Relaxed surfaces of MgIn4Te4 (P-3m1)

Miller indices refer to the conventional cell with roughly a = 4.3 Å, c = 16.2 Å. A slab's termination, or an adsorbate's site, needn't be the most stable one. Unless it was free, the lattice is the bulk crystal's, which may come from another functional.

A (01-13) slab (16 In, 4 Mg and 16 Te atoms), relaxed in r2SCAN+rVV10:
36
Lattice="4.303 0 0 -2.1515 19.7874 0 0 0 23.7534" pbc="T T F"
Te 2.145 2.304 7.127
Te -0.001 8.75 7.117
In 2.151 11.288 7.065
Te 0.003 13.727 7.063
Te -0.011 17.692 7.195
In -0.007 0.088 7.448
In -0.005 4.459 7.379
In 2.151 6.757 7.51
Mg 2.152 15.612 7.501
In 0.002 8.892 10.126
In -0.003 13.429 10.064
Mg -0.003 17.691 10.123
In 2.152 2.208 10.223
Te 2.153 11.127 10.259
Te -0.001 4.43 10.4
Te 2.147 15.662 10.351
In 2.15 6.592 10.529
Te 2.151 19.749 10.455
In 2.153 11.09 13.224
Te 0.001 17.721 13.299
Te 2.156 2.02 13.402
Te 0.001 13.252 13.354
Te 2.15 6.555 13.495
In 2.151 15.474 13.531
In -0.002 8.79 13.628
Mg -2.149 19.778 13.63
In 0.003 4.253 13.69
In 2.152 10.925 16.244
Mg 2.151 2.07 16.252
In 0.007 17.594 16.306
In 0.005 13.223 16.375
Te 0.001 8.932 16.637
Te 2.158 15.378 16.626
Te -2.14 19.778 16.558
Te -0.003 3.955 16.691
In 2.152 6.394 16.688

A (01-15) slab (20 In, 5 Mg and 20 Te atoms), relaxed in r2SCAN+rVV10:
45
Lattice="4.303 0 0 -2.1515 24.7736 0 0 0 26.186" pbc="T T F"
Te 2.152 15.406 7.153
In 0 4.319 7.452
Te 2.152 1.981 7.888
In 0 13.614 7.902
In 2.152 11.304 8.358
Mg 0 0.192 8.659
Te 0 9.149 8.689
Te 0 22.878 8.698
In 2.152 6.782 9.246
In 2.152 20.633 9.292
Te 0 18.299 9.695
In 2.152 16.21 9.972
Te 0 4.581 10.53
Mg 2.152 2.686 10.706
In 0 14.109 10.89
Te 2.152 11.889 11.339
Te 0 0.7 11.508
In 0 9.688 11.563
In 0 23.315 11.655
Te 2.152 7.728 12.291
Te 2.152 21.184 12.385
In 0 18.947 12.573
Mg 0 5.606 13.093
In 2.152 17.037 13.613
Te 0 14.801 13.801
Te 2.152 3.483 13.895
In 2.152 12.669 14.531
In 0 1.523 14.623
Te 0 10.511 14.678
Te 0 24.096 14.847
In 2.152 21.875 15.296
Mg 2.152 8.525 15.48
Te 0 6.63 15.656
In 0 19.775 16.214
Te 2.152 17.685 16.491
In 2.152 4.429 16.94
In 0 15.352 16.894
Te 0 2.062 17.497
Mg 0 11.019 17.528
Te 2.152 13.107 17.488
In 0 24.68 17.828
Te 2.152 9.23 18.298
In 2.152 22.371 18.285
In 0 6.892 18.734
Te 0 20.579 19.033

A (01-15) slab (32 In, 8 Mg and 32 Te atoms), relaxed in r2SCAN+rVV10:
72
Lattice="4.303 0 0 -2.1515 24.7736 0 0 0 33.5537" pbc="T T F"
In -0.002 4.228 7.196
Te 2.151 15.361 7.256
Te 2.149 1.973 7.707
In -0.001 13.6 8.071
Mg -0.002 0.127 8.454
In 2.15 11.285 8.535
Te -0.001 22.872 8.554
Te -0.001 9.148 8.949
In 2.15 20.629 9.2
In 2.15 6.997 9.642
Te -0.001 18.336 9.668
In 2.151 16.258 10.04
Te -0.003 4.739 10.327
Mg 2.15 2.759 10.502
In -0.002 14.098 11.013
Te 0 0.785 11.247
Te 2.15 11.956 11.507
In 0 23.363 11.542
In -0.001 9.753 11.943
Te 2.151 21.207 12.248
In -0.001 19.033 12.559
Te 2.15 7.63 12.679
Mg -0.001 5.57 13.114
In 2.151 16.879 13.275
Te 2.149 3.545 13.601
Te -0.001 14.787 13.875
In -0.003 1.418 14.251
In 2.151 12.556 14.543
Te -0.001 23.998 14.77
Te -0.001 10.418 15.116
In 2.151 21.902 15.224
Mg 2.151 8.409 15.574
In -0.001 19.705 15.796
Te -0.001 6.378 15.991
Te 2.151 17.596 16.245
In 2.15 4.196 16.567
In 0.001 15.423 16.987
Te 0 2.023 17.309
Te 2.152 13.242 17.563
In 0.001 24.688 17.758
Mg 0.001 11.21 17.98
In 2.152 22.491 18.33
Te 2.152 9.202 18.438
Te 0.001 20.395 18.784
In 0.001 7.064 19.011
In 2.154 18.202 19.303
Te 2.153 4.833 19.679
Te 0.002 16.074 19.953
In 0 2.74 20.279
Mg 2.153 14.049 20.44
Te 0.001 11.989 20.875
In 2.152 0.586 20.994
Te 2.152 23.186 21.306
In 2.152 9.867 21.611
Te 0.001 7.664 22.047
In 0 21.03 22.012
Te 2.151 18.834 22.306
In 2.154 5.522 22.541
Mg 0.002 16.86 23.052
Te 2.154 14.88 23.227
In 0 3.361 23.514
Te 2.152 1.284 23.886
In 0.001 12.622 23.912
In 2.153 23.764 24.354
Te 2.153 10.472 24.604
In 0.002 8.335 25.019
Te 0.001 21.521 25
Mg 2.153 19.492 25.1
In 2.152 6.02 25.482
Te 0.002 17.647 25.847
Te 0.001 4.258 26.297
In 2.154 15.391 26.358

A (0001) slab (4 In, 1 Mg and 4 Te atoms), relaxed in r2SCAN+rVV10 with the first 3 atoms held:
9
Lattice="4.303 0 0 -2.1515 3.7265 0 0 0 28.7401" pbc="T T F"
Te 0 2.484 12.338
In 2.152 1.242 14.213
Te 0 0 16.139
In 0 2.484 7.082
Te 2.152 1.242 9.012
Mg 0 0 10.678
In 0 2.484 17.933
In 2.152 1.242 20.016
Te 0 0 21.482

A (10-12) slab (16 In, 4 Mg and 16 Te atoms), relaxed in r2SCAN+rVV10 with the first 14 atoms held:
36
Lattice="4.303 0 0 0 17.9473 0 0 0 27.6623" pbc="T T F"
In 0 7.263 11.403
In 2.152 11.133 11.804
Mg 0 14.852 12.136
In 2.152 0.624 12.469
In 0 4.494 12.869
Te 2.152 8.349 13.264
Te 0 12.323 13.712
Te 2.152 15.834 13.95
Te 0 1.861 14.399
In 2.152 5.716 14.793
In 0 9.586 15.194
Mg 2.152 13.305 15.526
In 0 17.024 15.859
In 2.152 2.946 16.259
Te 2.152 0.828 7.29
Te 0 4.809 7.628
In 2.152 8.545 8.217
In 0 12.702 8.16
In 0 2.158 8.692
Mg 2.152 16.648 9.086
In 2.152 5.761 9.353
Te 0 9.992 9.776
Te 2.152 13.959 10.097
Te 0 17.412 10.695
Te 2.152 3.324 11.018
Te 0 6.886 16.645
Te 2.152 10.745 16.967
Te 0 14.198 17.566
Te 2.152 0.217 17.886
In 0 4.449 18.309
Mg 0 11.509 18.577
In 2.152 8.052 18.97
In 0 1.664 19.446
In 2.152 15.455 19.502
Te 2.152 5.401 20.034
Te 0 9.382 20.373

A (01-12) slab (16 In, 4 Mg and 16 Te atoms), relaxed in r2SCAN+rVV10:
36
Lattice="4.303 0 0 0 17.9473 0 0 0 27.5633" pbc="T T F"
In 0 9.313 7.278
Te 2.152 11.471 7.427
In 0 13.728 7.954
Te 2.152 16.091 8.245
Te 2.152 1.999 9.04
Mg 0 17.908 9.007
In 0 4.171 9.57
Te 2.152 6.486 9.625
In 0 8.519 10.267
In 2.152 10.878 10.339
Te 0 13.077 10.978
In 2.152 15.295 11.138
Te 0 17.43 11.82
Mg 2.152 1.564 11.934
Te 0 3.564 12.552
In 2.152 5.831 12.639
Te 0 8.04 13.182
In 2.152 10.181 13.556
In 0 12.409 14.007
Te 2.152 14.55 14.381
In 0 16.759 14.924
Te 2.152 1.078 15.012
Mg 0 3.078 15.629
Te 2.152 5.16 15.744
In 0 7.295 16.425
Te 2.152 9.513 16.585
In 0 11.712 17.224
In 2.152 14.071 17.296
Te 0 16.104 17.938
In 2.152 0.471 17.993
Te 0 2.643 18.523
Mg 2.152 4.682 18.556
Te 0 6.499 19.318
In 2.152 8.862 19.609
Te 0 11.119 20.137
In 2.152 13.277 20.285

A (12-33) slab (32 In, 8 Mg and 32 Te atoms), relaxed in r2SCAN+rVV10:
72
Lattice="11.3847 0 0 -0.8132 16.8645 0 0 0 23.9688" pbc="T T F"
In 9.713 12.919 6.927
In 8.909 3.271 7.021
Te 7.229 10.645 6.984
Te 6.172 1.398 7.13
Te 0.028 5.453 7.079
Te 0.98 14.99 7.089
In 2.256 7.352 7.511
In 4.893 9.037 7.6
Mg 3.097 16.712 7.719
In 5.727 13.102 8.204
Te 8.226 15.27 8.419
Te 7.234 5.569 8.532
In 9.784 7.362 8.635
Te 3.096 11.249 8.62
Te 2.279 1.929 8.7
In 4.923 3.449 8.79
Mg -0.629 16.671 8.775
In 0.776 9.475 8.972
Mg 7.26 0.385 9.579
In 8.077 9.776 9.65
In 0.643 4.178 9.684
In 1.638 13.733 9.656
Te 10.508 11.735 9.836
Te 9.756 2.11 9.882
Te 3.265 5.904 9.938
In 5.735 7.66 10.13
Te 4.053 15.516 10.098
In 8.818 14.091 11.106
In 8.131 4.371 11.17
Te 6.445 12.034 11.225
Mg 3.192 0.725 11.31
Te 10.572 6.26 11.338
In 4.041 10.121 11.255
Te 5.778 2.368 11.406
Te 0.053 15.749 11.387
In 1.72 8.009 11.45
In -0.094 10.62 12.518
Te 1.573 2.88 12.582
Te 2.439 12.369 12.631
Te 7.233 16.261 12.563
Mg 10.633 1.04 12.658
Te 6.566 6.595 12.744
In 8.97 8.508 12.714
In 4.88 14.258 12.798
In 4.193 4.538 12.862
In 7.276 10.969 13.839
Te 8.958 3.113 13.87
Te 9.746 12.725 14.03
Te 2.503 6.894 14.132
Te 3.255 16.519 14.087
In -0.012 4.896 14.313
In 4.934 8.853 14.319
In 0.984 14.451 14.284
Mg 6.564 1.38 14.39
In 0.85 9.154 14.997
Mg 2.256 1.958 15.194
In 8.088 15.18 15.179
Te 9.915 7.38 15.349
In 3.227 11.267 15.334
Te -0.652 16.7 15.269
Te 5.777 13.06 15.437
Te 4.785 3.359 15.55
In 7.284 5.527 15.765
Mg 9.914 1.917 16.25
In 8.118 9.592 16.369
In 10.755 11.277 16.457
Te 7.653 0.367 16.839
Te 0.647 3.639 16.88
Te 1.598 13.176 16.889
In 4.102 15.358 16.948
In 3.298 5.71 17.041
Te 5.782 7.984 16.984

A (21-30) slab (32 In, 8 Mg and 32 Te atoms), relaxed in r2SCAN+rVV10:
72
Lattice="11.3847 0 0 0 16.3266 0 0 0 25.1384" pbc="T T F"
In 0.812 3.654 7.103
Te 0.934 15.053 7.057
In 0.743 9.029 7.504
Te 3.07 10.931 7.549
Te 3.348 5.446 7.702
In 5.727 12.92 7.942
Te 5.422 1.602 8.031
Mg 3.096 0.063 8.172
In 8.098 3.474 8.251
In 5.509 7.387 8.352
Te 8.204 14.795 8.645
In 8.15 9.094 8.815
In 1.529 12.975 8.916
Te 10.535 11.124 9.043
Te 10.634 5.521 9.091
Mg 10.72 16.086 9.176
In 1.751 7.05 9.61
Te 1.537 1.89 9.699
In 4.144 3.497 9.846
In 3.917 9.366 9.839
Te 3.901 14.514 10.115
Mg 6.441 0.024 10.232
Te 6.536 5.438 10.341
Te 6.471 10.991 10.451
Te 9.025 1.711 10.764
In 8.841 13.002 10.829
In 9.024 7.167 11.021
In 11.227 3.672 11.33
In 11.347 9.212 11.281
Te 0.069 14.558 11.487
Te 2.501 5.361 11.92
Te 2.401 10.883 11.877
Mg 2.424 -0.001 11.989
Te 4.902 1.618 12.278
In 4.925 7.162 12.362
In 4.852 12.822 12.472
In 7.346 3.505 12.667
In 7.273 9.165 12.777
Te 7.296 14.709 12.861
Mg 9.774 0.001 13.149
Te 9.697 10.966 13.218
Te 9.796 5.444 13.262
Te 0.744 1.768 13.651
In 0.971 12.654 13.809
In 0.851 7.114 13.858
In 3.174 9.159 14.118
In 3.357 3.324 14.31
Te 3.172 14.615 14.375
Te 5.726 5.335 14.687
Te 5.662 10.889 14.798
Mg 5.757 16.303 14.907
Te 8.296 1.812 15.024
In 8.281 6.961 15.299
In 8.054 12.829 15.292
Te 10.661 14.437 15.439
In 10.447 9.277 15.528
Mg 1.477 0.241 15.962
Te 1.564 10.806 16.047
Te 1.663 5.202 16.095
In 10.669 3.351 16.223
In 4.048 7.233 16.324
Te 3.994 1.532 16.494
In 6.689 8.939 16.787
In 4.1 12.853 16.888
Mg 9.102 16.263 16.966
Te 6.776 14.724 17.107
In 6.471 3.406 17.196
Te 8.85 10.881 17.437
Te 9.128 5.396 17.59
In 0.07 7.297 17.634
In 0.001 12.672 18.036
Te 11.264 1.274 18.082

A (12-32) slab (32 In, 8 Mg and 32 Te atoms), relaxed in r2SCAN+rVV10:
72
Lattice="11.3847 0 0 3.2528 16.5678 0 0 0 25.306" pbc="T T F"
Te 3.234 11.069 7.178
In 12.237 9.288 7.319
In 5.74 13.132 7.274
Te 8.362 15.298 7.554
Te 9.494 1.929 7.899
In 0.778 3.87 7.881
Te 3.386 5.985 8.145
Mg 7.212 0.376 8.353
In 12.997 13.342 8.472
Te 10.362 11.404 8.605
In 5.508 7.873 8.809
Te 4.18 15.408 8.91
In 8.07 9.553 8.97
Mg 3.457 0.235 9.341
Te 5.543 2.364 9.471
Te 10.51 6.035 9.583
In 8.182 3.883 9.657
In 1.686 7.749 9.827
In 3.895 10.121 9.806
In 8.981 13.761 9.959
Te 6.521 11.831 10.134
Mg 10.551 0.712 10.262
Te 1.678 2.463 10.612
In 3.966 4.54 10.676
Te 11.343 15.55 10.65
Te 6.523 6.264 11.074
In 11.34 10.11 11.157
In 9.019 8 11.34
Te 13.735 12.059 11.443
In 4.766 14.073 11.485
Te 7.358 15.69 11.886
Mg 6.43 0.988 11.986
In 11.432 4.572 12.05
Te 9.024 2.61 12.215
Te 2.442 6.497 12.412
In 4.908 8.368 12.571
In 7.29 10.356 12.735
Te 9.756 12.226 12.894
Te 3.174 16.113 13.091
Mg 2.515 1.168 13.32
In 12.151 14.151 13.256
Te 4.84 3.033 13.42
In 7.432 4.651 13.821
Te 9.847 6.664 13.863
In 3.179 10.723 13.966
In 12.243 8.613 14.149
Te 5.675 12.459 14.232
In 8.232 14.183 14.63
Te 0.855 3.174 14.656
Te 10.519 16.26 14.694
Mg 9.779 1.443 15.044
Te 5.677 6.892 15.172
In 3.217 4.962 15.347
In 8.303 8.602 15.5
In 10.512 10.974 15.479
In 4.016 14.84 15.649
Te 13.073 12.688 15.723
Te 6.655 16.36 15.835
Mg 5.488 1.92 15.965
In 4.128 9.17 16.336
Te 8.017 3.315 16.396
In 6.689 10.85 16.497
Te 1.836 7.32 16.701
In 10.586 5.381 16.834
Mg 1.733 1.78 16.953
Te 8.812 12.738 17.161
Te 10.836 0.226 17.407
In 11.42 14.853 17.425
Te 3.836 3.425 17.752
In 6.457 5.591 18.032
In 11.346 9.436 17.987
Te 8.963 7.654 18.128

A (10-10) slab (12 In, 3 Mg and 12 Te atoms), relaxed in r2SCAN+rVV10:
27
Lattice="4.303 0 0 0 16.3266 0 0 0 26.7617" pbc="T T F"
In 2.152 13.033 7.072
Te 0 14.816 8.54
In 0 9.068 8.715
Te 2.152 11.05 9.585
Te 2.152 5.424 9.652
Mg 2.152 16.231 9.97
Te 0 1.699 10.945
In 0 6.948 10.874
In 0 12.906 10.887
In 2.152 3.657 11.945
In 2.152 9.065 12.057
Te 2.152 14.584 12.305
Te 0 10.925 13.331
Mg 0 0 13.381
Te 0 5.401 13.431
Te 2.152 1.743 14.457
In 2.152 7.261 14.705
In 2.152 12.67 14.817
Te 0 14.627 15.816
In 0 3.421 15.875
In 0 9.378 15.887
Mg 2.152 0.096 16.792
Te 2.152 10.903 17.109
Te 2.152 5.277 17.177
In 0 7.258 18.046
Te 0 1.511 18.221
In 2.152 3.293 19.69

A (11-20) slab (20 In, 5 Mg and 20 Te atoms), relaxed in r2SCAN+rVV10:
45
Lattice="7.453 0 0 0 16.3266 0 0 0 22.946" pbc="T T F"
In 4.919 3.504 6.926
In 2.534 12.822 6.926
Te 2.278 1.54 7.115
Te 0.2 5.479 7.131
Te 7.253 10.847 7.131
Te 5.175 14.787 7.115
In 2.382 7.381 7.574
In 5.071 8.946 7.574
Mg 0 0 7.687
Mg 3.727 0 9.113
In 1.285 3.428 9.078
In 6.168 12.898 9.078
Te 3.739 5.387 9.293
In 6.359 6.932 9.291
In 1.095 9.395 9.291
Te 3.714 10.94 9.293
Te 6.14 1.807 9.389
Te 1.313 14.52 9.389
Mg 0 0 11.473
Te 2.427 1.67 11.473
In 4.862 3.572 11.473
Te 0.048 5.335 11.473
In 2.446 7.273 11.473
In 5.007 9.053 11.473
Te 7.405 10.992 11.473
In 2.592 12.754 11.473
Te 5.026 14.656 11.473
Te 6.14 1.807 13.557
Te 1.313 14.52 13.557
Te 3.739 5.387 13.653
In 6.359 6.932 13.655
In 1.095 9.395 13.655
Te 3.714 10.94 13.653
Mg 3.727 0 13.833
In 1.285 3.428 13.868
In 6.168 12.898 13.868
Mg 0 0 15.259
In 2.382 7.381 15.372
In 5.071 8.946 15.372
Te 2.278 1.54 15.831
Te 0.2 5.479 15.815
Te 7.253 10.847 15.815
Te 5.175 14.787 15.831
In 4.919 3.504 16.02
In 2.534 12.822 16.02

A (11-23) slab (24 In, 6 Mg and 24 Te atoms), relaxed in r2SCAN+rVV10:
54
Lattice="7.453 0 0 3.7265 17.5562 0 0 0 25.7565" pbc="T T F"
In 1.177 2.606 7.129
In 5.284 8.41 7.204
Te 8.989 14.422 7.22
Te 3.736 4.386 7.727
Te 7.664 10.207 7.977
In 5.265 1.697 8.278
Mg 3.731 15.729 8.32
Te 6.02 17.467 8.34
In 9.871 12.154 8.734
In 6.063 5.854 8.885
In 8.643 7.781 9.305
Te 5.104 13.462 9.346
Mg 7.552 15.214 9.59
Te 3.821 9.38 9.776
Te 7.484 3.475 9.968
In 2.538 5.134 10.286
In 6.317 11.016 10.564
Te 9.909 16.76 10.619
In 1.325 0.788 11.007
Te 8.682 12.866 11.324
In 4.87 7.027 11.44
Te 3.752 2.656 11.744
Mg 3.793 14.389 11.765
Te 7.439 8.543 11.945
In 2.533 10.31 12.539
Te 6.21 15.959 12.464
In 6.154 4.364 12.57
In 4.92 0.127 13.217
In 1.299 6.073 13.186
Te 4.969 12.034 13.292
Te 7.467 1.894 13.812
Te 3.701 7.781 14.012
Mg 7.387 13.605 13.991
In 2.583 3.41 14.317
Te 9.95 15.128 14.433
In 6.128 9.649 14.75
Te 8.724 11.233 15.138
In 4.863 16.977 15.192
In 4.915 5.303 15.471
Te 7.422 6.962 15.788
Te 3.632 1.057 15.981
Mg 3.627 12.78 16.167
Te 6.076 14.531 16.41
In 6.263 2.657 16.451
In 1.39 4.583 16.872
In 8.761 15.84 17.022
Te 5.16 10.526 17.417
Mg 7.449 12.264 17.437
In 2.188 8.74 17.479
Te 7.242 0.231 17.779
Te 3.717 6.052 18.03
Te 9.644 13.571 18.536
In 2.169 2.027 18.553
In 6.276 7.831 18.628

A (21-30) slab (32 In, 8 Mg and 32 Te atoms), relaxed in r2SCAN+rVV10:
72
Lattice="11.3847 0 0 0 16.3266 0 0 0 26.0774" pbc="T T F"
In 2.423 13.021 7.011
Te 4.998 14.867 7.645
In 4.837 9.008 8.017
Te 7.466 5.44 8.12
Te 7.128 10.932 8.079
In 9.805 12.806 8.374
Te 9.54 1.529 8.515
Mg 7.174 0.048 8.649
In 0.772 3.484 8.783
In 9.503 7.304 8.886
Te 0.976 14.783 9.127
In 0.703 8.989 9.339
Te 3.337 5.483 9.512
Te 3.12 11.042 9.487
In 5.634 12.868 9.694
Mg 3.462 16.126 9.718
In 5.833 6.979 10.01
Te 5.632 1.828 10.162
In 8.2 3.488 10.212
In 7.995 9.341 10.344
Te 8.1 14.497 10.529
Mg 10.519 0.021 10.765
Te 10.587 5.419 10.884
Te 10.531 10.985 10.924
Te 1.703 1.676 11.286
In 1.781 7.064 11.386
In 1.556 12.948 11.374
In 3.936 3.676 11.718
In 4.043 9.147 11.827
Te 4.188 14.536 11.976
Te 6.448 10.918 12.332
Mg 6.501 0.048 12.364
Te 6.544 5.366 12.398
Te 8.971 1.623 12.793
In 8.946 7.22 12.847
In 8.907 12.832 12.932
In 0.038 3.495 13.146
In -0.001 9.106 13.23
Te 11.359 14.703 13.284
Te 2.497 5.409 13.745
Te 2.402 10.96 13.679
Mg 2.444 16.279 13.714
Te 4.757 1.79 14.102
In 4.902 7.179 14.25
In 5.009 12.65 14.359
In 7.389 3.378 14.703
In 7.164 9.262 14.691
Te 7.243 14.651 14.791
Te 9.798 5.342 15.154
Te 9.743 10.907 15.193
Mg 9.811 16.305 15.313
Te 0.845 1.83 15.549
In 0.95 6.986 15.733
In 0.745 12.838 15.865
Te 3.313 14.499 15.915
In 3.112 9.348 16.067
Mg 5.483 0.2 16.36
In 3.311 3.459 16.383
Te 5.825 5.285 16.59
Te 5.608 10.843 16.565
In 8.242 7.337 16.738
Te 7.969 1.544 16.951
In 10.827 9.023 17.192
In 8.173 12.843 17.295
Mg 1.772 16.278 17.429
Te 10.79 14.798 17.563
In 10.524 3.521 17.704
Te 1.817 5.395 17.999
Te 1.479 10.887 17.957
In 4.108 7.319 18.061
Te 3.947 1.459 18.432
In 6.522 3.305 19.067
